Relaxed crystal structures

BaPt3O6 (Cmmm), relaxed in r2SCAN:
{"group": "Cmmm", "cell": {"a": 7.443, "b": 10.627, "c": 3.268}, "sites": [["Ba", "2b", 0.5, 0, 0], ["Pt", "2a", 0, 0, 0], ["Pt", "4f", 0.25, 0.25, 0.5], ["O", "8p", 0.1946, 0.1348, 0], ["O", "4j", 0, 0.3175, 0.5]]}

BaPt2O4 (P-1), no spin, relaxed in r2SCAN:
{"group": "P-1", "cell": {"a": 5.959, "b": 6.193, "c": 6.894, "alpha": 116.58, "beta": 95.79, "gamma": 110.78}, "sites": [["Ba", "2i", 0.3694, 0.7566, 0.6365], ["Pt", "1a", 0, 0, 0], ["Pt", "1b", 0, 0, 0.5], ["Pt", "1c", 0, 0.5, 0], ["Pt", "1e", 0.5, 0.5, 0], ["O", "2i", 0.0327, 0.3695, 0.2178], ["O", "2i", 0.1179, 0.8995, 0.2224], ["O", "2i", 0.3502, 0.293, 0.6635], ["O", "2i", 0.3534, 0.1586, 0.9964]]}

BaPd3O4 (Pm-3n), relaxed in r2SCAN:
{"group": "Pm-3n", "cell": {"a": 5.974}, "sites": [["Ba", "2a", 0, 0, 0], ["Pd", "6c", 0.25, 0, 0.5], ["O", "8e", 0.25, 0.25, 0.25]]}

Ba39RuO40 (P4/m), relaxed in r2SCAN:
{"group": "P4/m", "cell": {"a": 12.298, "c": 11.135}, "sites": [["Ru", "1a", 0, 0, 0], ["Ba", "1c", 0.5, 0.5, 0], ["Ba", "4j", 0.2892, 0.0972, 0], ["Ba", "4j", 0.4107, 0.7984, 0], ["O", "4j", 0.1606, 0.9199, 0], ["O", "2e", 0, 0.5, 0], ["O", "4j", 0.3995, 0.2978, 0], ["Ba", "1b", 0, 0, 0.5], ["Ba", "1d", 0.5, 0.5, 0.5], ["Ba", "4k", 0.2965, 0.099, 0.5], ["Ba", "4k", 0.3982, 0.803, 0.5], ["O", "4k", 0.2029, 0.8986, 0.5], ["O", "2f", 0, 0.5, 0.5], ["O", "4k", 0.3997, 0.3002, 0.5], ["O", "2g", 0, 0, 0.2717], ["O", "2h", 0.5, 0.5, 0.2477], ["O", "8l", 0.2994, 0.1001, 0.2477], ["O", "8l", 0.3984, 0.8007, 0.2443], ["Ba", "8l", 0.1919, 0.9049, 0.2434], ["Ba", "4i", 0, 0.5, 0.2502], ["Ba", "8l", 0.3965, 0.2999, 0.2526]]}

BaPt2O4 (P-1), no spin, relaxed in r2SCAN:
{"group": "P-1", "cell": {"a": 6.228, "b": 6.775, "c": 6.952, "alpha": 62.89, "beta": 61.58, "gamma": 58.24}, "sites": [["Ba", "2i", 0.3922, 0.3995, 0.3562], ["Pt", "1a", 0, 0, 0], ["Pt", "1d", 0.5, 0, 0], ["Pt", "1c", 0, 0.5, 0], ["Pt", "1b", 0, 0, 0.5], ["O", "2i", 0.1959, 0.8869, 0.2207], ["O", "2i", 0.1964, 0.2153, 0.8554], ["O", "2i", 0.3577, 0.328, 0.0471], ["O", "2i", 0.8412, 0.3479, 0.3347]]}

BaAu2O4 (I41/a), relaxed in r2SCAN:
{"group": "I4_1/a", "origin": 2, "cell": {"a": 6.472, "c": 10.271}, "sites": [["Ba", "4b", 0, 0.25, 0.625], ["Au", "8c", 0, 0, 0], ["O", "16f", 0.1491, 0.9847, 0.1709]]}

BaPtO2 (Pnma), relaxed in r2SCAN:
{"group": "Pnma", "cell": {"a": 5.969, "b": 5.977, "c": 8.681}, "sites": [["Ba", "4c", 0.3211, 0.25, 0.5978], ["Pt", "4c", 0.1081, 0.25, 0.2523], ["O", "8d", 0.3601, 0.0329, 0.311]]}

Ba2Pt2O5 (P21/m), relaxed in r2SCAN+U:
{"group": "P2_1/m", "cell": {"a": 5.449, "b": 5.791, "c": 9.541, "beta": 92.16}, "sites": [["Ba", "2e", 0.2522, 0.25, 0.5846], ["Ba", "2e", 0.7811, 0.25, 0.9077], ["Pt", "2e", 0.1038, 0.25, 0.242], ["Pt", "2e", 0.5835, 0.25, 0.236], ["O", "4f", 0.3531, 0.0261, 0.3232], ["O", "4f", 0.8423, 0.024, 0.1623], ["O", "2e", 0.8614, 0.25, 0.4052]]}

Ba8Pd8O23 (P-1), relaxed in r2SCAN:
{"group": "P-1", "cell": {"a": 10.72, "b": 11.541, "c": 9.697, "alpha": 90.03, "beta": 90.24, "gamma": 90.05}, "sites": [["Ba", "2i", 0.1232, 0.1229, 0.5847], ["Ba", "2i", 0.6292, 0.1221, 0.5805], ["Ba", "2i", 0.1253, 0.6272, 0.5873], ["Ba", "2i", 0.624, 0.6281, 0.5859], ["Ba", "2i", 0.3879, 0.1246, 0.9134], ["Ba", "2i", 0.874, 0.1311, 0.9134], ["Ba", "2i", 0.3765, 0.6254, 0.9152], ["Ba", "2i", 0.8763, 0.6191, 0.9132], ["Pd", "2i", 0.0552, 0.1244, 0.2469], ["Pd", "2i", 0.2968, 0.1251, 0.2462], ["Pd", "2i", 0.5511, 0.1249, 0.2452], ["Pd", "2i", 0.8025, 0.1241, 0.2439], ["Pd", "2i", 0.0532, 0.6253, 0.2502], ["Pd", "2i", 0.3035, 0.6244, 0.2518], ["Pd", "2i", 0.5536, 0.625, 0.2505], ["Pd", "2i", 0.8034, 0.6257, 0.2499], ["O", "2i", 0.1771, 0.0107, 0.3235], ["O", "2i", 0.1768, 0.2391, 0.3231], ["O", "2i", 0.1786, 0.5122, 0.3287], ["O", "2i", 0.1794, 0.7375, 0.3286], ["O", "2i", 0.6784, 0.0112, 0.3211], ["O", "2i", 0.6789, 0.2378, 0.3212], ["O", "2i", 0.6803, 0.5125, 0.3275], ["O", "2i", 0.6803, 0.7385, 0.3273], ["O", "2i", 0.4252, 0.0114, 0.1695], ["O", "2i", 0.4258, 0.2385, 0.1688], ["O", "2i", 0.4291, 0.5117, 0.1738], ["O", "2i", 0.4284, 0.7377, 0.1743], ["O", "2i", 0.9289, 0.0101, 0.1665], ["O", "2i", 0.9301, 0.2384, 0.1683], ["O", "2i", 0.9292, 0.5121, 0.1721], ["O", "2i", 0.9288, 0.7386, 0.1705], ["O", "2i", 0.6773, 0.1241, 0.0874], ["O", "2i", 0.1796, 0.6241, 0.0954], ["O", "2i", 0.6793, 0.6258, 0.0944], ["O", "2i", 0.4379, 0.1255, 0.4067], ["O", "2i", 0.9193, 0.1236, 0.4062], ["O", "2i", 0.4305, 0.6245, 0.4061], ["O", "2i", 0.9302, 0.6263, 0.4049]]}

Ba8Pd8O23 (P-1), relaxed in r2SCAN:
{"group": "P-1", "cell": {"a": 10.721, "b": 11.379, "c": 9.827, "alpha": 89.95, "beta": 90.02, "gamma": 89.95}, "sites": [["Ba", "2i", 0.1246, 0.1243, 0.5832], ["Ba", "2i", 0.6296, 0.124, 0.5788], ["Ba", "2i", 0.1258, 0.6289, 0.586], ["Ba", "2i", 0.622, 0.6307, 0.5832], ["Ba", "2i", 0.3915, 0.1288, 0.9149], ["Ba", "2i", 0.8766, 0.1327, 0.9152], ["Ba", "2i", 0.3743, 0.6273, 0.9165], ["Ba", "2i", 0.8784, 0.6208, 0.9129], ["Pd", "2i", 0.0549, 0.1219, 0.2478], ["Pd", "2i", 0.2964, 0.1227, 0.2462], ["Pd", "2i", 0.5506, 0.1214, 0.2454], ["Pd", "2i", 0.8019, 0.1206, 0.2434], ["Pd", "2i", 0.9442, 0.6238, 0.2489], ["Pd", "2i", 0.1948, 0.6219, 0.2527], ["Pd", "2i", 0.4446, 0.6212, 0.2518], ["Pd", "2i", 0.6946, 0.6233, 0.2479], ["O", "2i", 0.177, 0.0066, 0.3228], ["O", "2i", 0.1761, 0.2386, 0.3223], ["O", "2i", 0.0666, 0.5091, 0.3286], ["O", "2i", 0.0682, 0.7378, 0.3262], ["O", "2i", 0.6781, 0.0058, 0.3201], ["O", "2i", 0.6782, 0.236, 0.3195], ["O", "2i", 0.5707, 0.5081, 0.3276], ["O", "2i", 0.568, 0.7373, 0.325], ["O", "2i", 0.4246, 0.0072, 0.1705], ["O", "2i", 0.4261, 0.2378, 0.1709], ["O", "2i", 0.318, 0.5065, 0.1767], ["O", "2i", 0.3189, 0.7358, 0.1759], ["O", "2i", 0.9301, 0.0058, 0.1675], ["O", "2i", 0.9293, 0.2374, 0.1699], ["O", "2i", 0.8192, 0.5086, 0.172], ["O", "2i", 0.8182, 0.7385, 0.1676], ["O", "2i", 0.6768, 0.1201, 0.0892], ["O", "2i", 0.0703, 0.6216, 0.0974], ["O", "2i", 0.5667, 0.6209, 0.097], ["O", "2i", 0.4371, 0.1222, 0.4049], ["O", "2i", 0.9172, 0.121, 0.404], ["O", "2i", 0.319, 0.6219, 0.4054], ["O", "2i", 0.8183, 0.6255, 0.4006]]}

Ba8Pd8O23 (P-1), no spin, relaxed in r2SCAN:
{"group": "P-1", "cell": {"a": 10.705, "b": 11.388, "c": 9.836, "alpha": 89.93, "beta": 89.67, "gamma": 90.14}, "sites": [["Ba", "2i", 0.1259, 0.13, 0.5854], ["Ba", "2i", 0.6264, 0.1294, 0.5832], ["Ba", "2i", 0.128, 0.6222, 0.5854], ["Ba", "2i", 0.6176, 0.6257, 0.5767], ["Ba", "2i", 0.3785, 0.1271, 0.9158], ["Ba", "2i", 0.8694, 0.121, 0.9131], ["Ba", "2i", 0.377, 0.6257, 0.9174], ["Ba", "2i", 0.8513, 0.6358, 0.9122], ["Pd", "2i", 0.0557, 0.1234, 0.2499], ["Pd", "2i", 0.306, 0.1212, 0.2533], ["Pd", "2i", 0.5557, 0.1219, 0.251], ["Pd", "2i", 0.806, 0.1237, 0.2479], ["Pd", "2i", 0.9564, 0.6217, 0.2442], ["Pd", "2i", 0.1965, 0.6218, 0.2523], ["Pd", "2i", 0.4502, 0.6227, 0.2453], ["Pd", "2i", 0.7022, 0.6222, 0.2426], ["O", "2i", 0.1793, 0.0081, 0.3298], ["O", "2i", 0.1828, 0.237, 0.3277], ["O", "2i", 0.0731, 0.5054, 0.324], ["O", "2i", 0.0739, 0.7373, 0.3248], ["O", "2i", 0.6829, 0.0091, 0.3267], ["O", "2i", 0.6815, 0.238, 0.3242], ["O", "2i", 0.5746, 0.5076, 0.3194], ["O", "2i", 0.5755, 0.7373, 0.3197], ["O", "2i", 0.4314, 0.0065, 0.1763], ["O", "2i", 0.4308, 0.236, 0.1757], ["O", "2i", 0.3226, 0.5071, 0.1734], ["O", "2i", 0.3217, 0.7381, 0.1736], ["O", "2i", 0.9324, 0.0089, 0.1726], ["O", "2i", 0.9339, 0.2384, 0.1684], ["O", "2i", 0.8274, 0.5073, 0.164], ["O", "2i", 0.8279, 0.7383, 0.1684], ["O", "2i", 0.6806, 0.1217, 0.0963], ["O", "2i", 0.1846, 0.1208, 0.0986], ["O", "2i", 0.5751, 0.6233, 0.0889], ["O", "2i", 0.4317, 0.1219, 0.4053], ["O", "2i", 0.9303, 0.1254, 0.401], ["O", "2i", 0.3353, 0.622, 0.4065], ["O", "2i", 0.8144, 0.6209, 0.4019]]}

Ba8Pd8O23 (P-1), relaxed in r2SCAN+U:
{"group": "P-1", "cell": {"a": 5.366, "b": 22.742, "c": 9.837, "alpha": 89.96, "beta": 90.13, "gamma": 89.93}, "sites": [["Ba", "2i", 0.2407, 0.0596, 0.5812], ["Ba", "2i", 0.2516, 0.3129, 0.5823], ["Ba", "2i", 0.2475, 0.5633, 0.5825], ["Ba", "2i", 0.2521, 0.8184, 0.5871], ["Ba", "2i", 0.7179, 0.0678, 0.9103], ["Ba", "2i", 0.7539, 0.3141, 0.9167], ["Ba", "2i", 0.7475, 0.5633, 0.9168], ["Ba", "2i", 0.7397, 0.8094, 0.9139], ["Pd", "2i", 0.9242, 0.0607, 0.2278], ["Pd", "2i", 0.4129, 0.0605, 0.248], ["Pd", "2i", 0.1102, 0.3114, 0.2509], ["Pd", "2i", 0.6107, 0.3113, 0.2509], ["Pd", "2i", 0.8921, 0.561, 0.25], ["Pd", "2i", 0.3922, 0.561, 0.2501], ["Pd", "2i", 0.1122, 0.8111, 0.2501], ["Pd", "2i", 0.6129, 0.8111, 0.2504], ["O", "2i", 0.1591, 0.0023, 0.3106], ["O", "2i", 0.1595, 0.1187, 0.3114], ["O", "2i", 0.6584, 0.0027, 0.1624], ["O", "2i", 0.6547, 0.1191, 0.1672], ["O", "2i", 0.6281, 0.0602, 0.4134], ["O", "2i", 0.3639, 0.254, 0.3276], ["O", "2i", 0.3626, 0.3687, 0.3267], ["O", "2i", 0.8625, 0.2541, 0.1739], ["O", "2i", 0.862, 0.3688, 0.1747], ["O", "2i", 0.3618, 0.3113, 0.0975], ["O", "2i", 0.8626, 0.3112, 0.4032], ["O", "2i", 0.1404, 0.5037, 0.3267], ["O", "2i", 0.14, 0.6185, 0.3258], ["O", "2i", 0.64, 0.5037, 0.1735], ["O", "2i", 0.6393, 0.6184, 0.1739], ["O", "2i", 0.1397, 0.5609, 0.0971], ["O", "2i", 0.641, 0.561, 0.4029], ["O", "2i", 0.3645, 0.7546, 0.3291], ["O", "2i", 0.3658, 0.8687, 0.3251], ["O", "2i", 0.8645, 0.7533, 0.1755], ["O", "2i", 0.8631, 0.8682, 0.1688], ["O", "2i", 0.3641, 0.8097, 0.0976], ["O", "2i", 0.8655, 0.8126, 0.4027]]}

Ba8Pd8O23 (P-1), no spin, relaxed in r2SCAN:
{"group": "P-1", "cell": {"a": 10.709, "b": 12.568, "c": 11.221, "alpha": 78.14, "beta": 61.19, "gamma": 64.93}, "sites": [["Ba", "2i", 0.5213, 0.6314, 0.5844], ["Ba", "2i", 0.0167, 0.6282, 0.5841], ["Ba", "2i", 0.2705, 0.1231, 0.5828], ["Ba", "2i", 0.7704, 0.1248, 0.5793], ["Ba", "2i", 0.6062, 0.6268, 0.9166], ["Ba", "2i", 0.1034, 0.6214, 0.9121], ["Ba", "2i", 0.3558, 0.1255, 0.9167], ["Ba", "2i", 0.8271, 0.136, 0.9133], ["Pd", "2i", 0.1201, 0.6227, 0.2487], ["Pd", "2i", 0.3693, 0.6203, 0.253], ["Pd", "2i", 0.6183, 0.6228, 0.2521], ["Pd", "2i", 0.8697, 0.6247, 0.2481], ["Pd", "2i", 0.7739, 0.1218, 0.2423], ["Pd", "2i", 0.0102, 0.1226, 0.2501], ["Pd", "2i", 0.2656, 0.1226, 0.2463], ["Pd", "2i", 0.5189, 0.1216, 0.2443], ["O", "2i", 0.261, 0.507, 0.3287], ["O", "2i", 0.151, 0.7361, 0.327], ["O", "2i", 0.9104, 0.0057, 0.3209], ["O", "2i", 0.7932, 0.2379, 0.3225], ["O", "2i", 0.7644, 0.5102, 0.328], ["O", "2i", 0.6501, 0.739, 0.3247], ["O", "2i", 0.4093, 0.007, 0.3213], ["O", "2i", 0.2963, 0.2366, 0.3216], ["O", "2i", 0.5911, 0.5066, 0.1769], ["O", "2i", 0.474, 0.7363, 0.1764], ["O", "2i", 0.2326, 0.0073, 0.1727], ["O", "2i", 0.1167, 0.2388, 0.1732], ["O", "2i", 0.0906, 0.5088, 0.1721], ["O", "2i", 0.9816, 0.7382, 0.1673], ["O", "2i", 0.7411, 0.0072, 0.164], ["O", "2i", 0.6229, 0.238, 0.1689], ["O", "2i", 0.8213, 0.622, 0.0968], ["O", "2i", 0.3254, 0.6204, 0.098], ["O", "2i", 0.4681, 0.1231, 0.0906], ["O", "2i", 0.4176, 0.6223, 0.4056], ["O", "2i", 0.9179, 0.6252, 0.4006], ["O", "2i", 0.0689, 0.122, 0.4057], ["O", "2i", 0.5539, 0.1205, 0.4028]]}

Ba8Pd8O23 (P-1), relaxed in r2SCAN+U:
{"group": "P-1", "cell": {"a": 21.406, "b": 5.721, "c": 9.798, "alpha": 90.47, "beta": 90.15, "gamma": 90.39}, "sites": [["Ba", "2i", 0.0678, 0.2474, 0.5698], ["Ba", "2i", 0.3117, 0.2465, 0.5836], ["Ba", "2i", 0.5626, 0.2522, 0.5842], ["Ba", "2i", 0.8088, 0.259, 0.5864], ["Ba", "2i", 0.1893, 0.2412, 0.9131], ["Ba", "2i", 0.4373, 0.2489, 0.9152], ["Ba", "2i", 0.6869, 0.259, 0.9173], ["Ba", "2i", 0.9265, 0.2775, 0.9075], ["Pd", "2i", 0.0228, 0.2411, 0.2452], ["Pd", "2i", 0.1501, 0.2323, 0.2453], ["Pd", "2i", 0.2755, 0.2374, 0.2468], ["Pd", "2i", 0.4009, 0.2454, 0.2498], ["Pd", "2i", 0.5262, 0.2501, 0.2503], ["Pd", "2i", 0.6514, 0.2509, 0.2503], ["Pd", "2i", 0.7769, 0.2538, 0.2505], ["Pd", "2i", 0.9035, 0.2628, 0.2525], ["O", "2i", 0.0865, 0.0085, 0.3225], ["O", "2i", 0.0958, 0.4737, 0.3268], ["O", "2i", 0.0876, 0.2317, 0.0899], ["O", "2i", 0.339, 0.0151, 0.3255], ["O", "2i", 0.3379, 0.4703, 0.3261], ["O", "2i", 0.3394, 0.241, 0.0947], ["O", "2i", 0.5892, 0.0233, 0.3269], ["O", "2i", 0.5897, 0.479, 0.328], ["O", "2i", 0.5892, 0.2506, 0.0964], ["O", "2i", 0.8407, 0.0307, 0.3283], ["O", "2i", 0.8355, 0.4902, 0.3311], ["O", "2i", 0.8402, 0.2603, 0.0975], ["O", "2i", 0.2138, 0.004, 0.1679], ["O", "2i", 0.2135, 0.4616, 0.1687], ["O", "2i", 0.2135, 0.2356, 0.3999], ["O", "2i", 0.4642, 0.0201, 0.1727], ["O", "2i", 0.4639, 0.4754, 0.1737], ["O", "2i", 0.4643, 0.249, 0.4041], ["O", "2i", 0.7142, 0.0236, 0.1725], ["O", "2i", 0.7143, 0.4792, 0.174], ["O", "2i", 0.7144, 0.2514, 0.4039], ["O", "2i", 0.9657, 0.485, 0.1726], ["O", "2i", 0.9653, 0.2507, 0.4038]]}

Ba8Pd8O23 (P-1), relaxed in r2SCAN+U:
{"group": "P-1", "cell": {"a": 10.722, "b": 11.388, "c": 11.295, "alpha": 60.5, "beta": 89.69, "gamma": 90.04}, "sites": [["Ba", "2i", 0.1286, 0.836, 0.5837], ["Ba", "2i", 0.6198, 0.8363, 0.5784], ["Ba", "2i", 0.1242, 0.3274, 0.5874], ["Ba", "2i", 0.6238, 0.331, 0.5824], ["Ba", "2i", 0.3795, 0.6683, 0.9158], ["Ba", "2i", 0.8679, 0.6633, 0.912], ["Ba", "2i", 0.3769, 0.166, 0.9174], ["Ba", "2i", 0.8507, 0.1788, 0.9132], ["Pd", "2i", 0.0555, 0.5007, 0.2501], ["Pd", "2i", 0.3058, 0.4973, 0.2533], ["Pd", "2i", 0.5555, 0.5003, 0.2506], ["Pd", "2i", 0.8058, 0.5023, 0.2478], ["Pd", "2i", 0.9548, 0.0036, 0.2431], ["Pd", "2i", 0.1966, 1.0009, 0.2506], ["Pd", "2i", 0.4499, 0.0026, 0.2464], ["Pd", "2i", 0.7011, 0.0033, 0.2434], ["O", "2i", 0.1797, 0.347, 0.3287], ["O", "2i", 0.182, 0.5755, 0.329], ["O", "2i", 0.0735, 0.8497, 0.3191], ["O", "2i", 0.072, 0.0794, 0.3242], ["O", "2i", 0.6821, 0.3499, 0.3249], ["O", "2i", 0.6817, 0.5784, 0.3255], ["O", "2i", 0.5741, 0.8511, 0.3189], ["O", "2i", 0.5749, 0.0792, 0.3221], ["O", "2i", 0.4317, 0.4218, 0.1753], ["O", "2i", 0.43, 0.6508, 0.1761], ["O", "2i", 0.3226, 0.9243, 0.172], ["O", "2i", 0.3229, 0.1539, 0.1753], ["O", "2i", 0.9326, 0.4243, 0.1724], ["O", "2i", 0.9336, 0.6554, 0.169], ["O", "2i", 0.8263, 0.9285, 0.1628], ["O", "2i", 0.8257, 0.1561, 0.1699], ["O", "2i", 0.6806, 0.5757, 0.0962], ["O", "2i", 0.1846, 0.5731, 0.0987], ["O", "2i", 0.5746, 0.0803, 0.0899], ["O", "2i", 0.4315, 0.4239, 0.405], ["O", "2i", 0.93, 0.4274, 0.4012], ["O", "2i", 0.3349, 0.9224, 0.4076], ["O", "2i", 0.8143, 0.9242, 0.4021]]}

Ba8Pd8O23 (P-1), relaxed in r2SCAN:
{"group": "P-1", "cell": {"a": 5.721, "b": 9.798, "c": 21.406, "alpha": 90.15, "beta": 90.41, "gamma": 90.47}, "sites": [["Ba", "2i", 0.2472, 0.5698, 0.0678], ["Ba", "2i", 0.2464, 0.5836, 0.3117], ["Ba", "2i", 0.2522, 0.5842, 0.5626], ["Ba", "2i", 0.2591, 0.5864, 0.8087], ["Ba", "2i", 0.241, 0.9131, 0.1893], ["Ba", "2i", 0.2488, 0.9152, 0.4373], ["Ba", "2i", 0.259, 0.9173, 0.6869], ["Ba", "2i", 0.2776, 0.9074, 0.9265], ["Pd", "2i", 0.2409, 0.2452, 0.0228], ["Pd", "2i", 0.2321, 0.2453, 0.1501], ["Pd", "2i", 0.2374, 0.2468, 0.2755], ["Pd", "2i", 0.2454, 0.2498, 0.4009], ["Pd", "2i", 0.2501, 0.2503, 0.5262], ["Pd", "2i", 0.251, 0.2503, 0.6514], ["Pd", "2i", 0.2539, 0.2505, 0.7769], ["Pd", "2i", 0.2627, 0.2525, 0.9035], ["O", "2i", 0.0083, 0.3225, 0.0865], ["O", "2i", 0.4734, 0.3268, 0.0958], ["O", "2i", 0.2315, 0.0899, 0.0876], ["O", "2i", 0.015, 0.3256, 0.339], ["O", "2i", 0.4702, 0.3261, 0.3379], ["O", "2i", 0.2409, 0.0947, 0.3394], ["O", "2i", 0.0234, 0.3269, 0.5892], ["O", "2i", 0.479, 0.328, 0.5897], ["O", "2i", 0.2507, 0.0964, 0.5892], ["O", "2i", 0.0307, 0.3282, 0.8407], ["O", "2i", 0.4902, 0.3311, 0.8355], ["O", "2i", 0.2603, 0.0975, 0.8402], ["O", "2i", 0.0038, 0.168, 0.2138], ["O", "2i", 0.4615, 0.1687, 0.2135], ["O", "2i", 0.2355, 0.3999, 0.2136], ["O", "2i", 0.0201, 0.1727, 0.4642], ["O", "2i", 0.4754, 0.1737, 0.4639], ["O", "2i", 0.249, 0.4041, 0.4643], ["O", "2i", 0.0237, 0.1725, 0.7142], ["O", "2i", 0.4793, 0.174, 0.7143], ["O", "2i", 0.2515, 0.4039, 0.7144], ["O", "2i", 0.485, 0.1727, 0.9657], ["O", "2i", 0.2507, 0.4038, 0.9653]]}
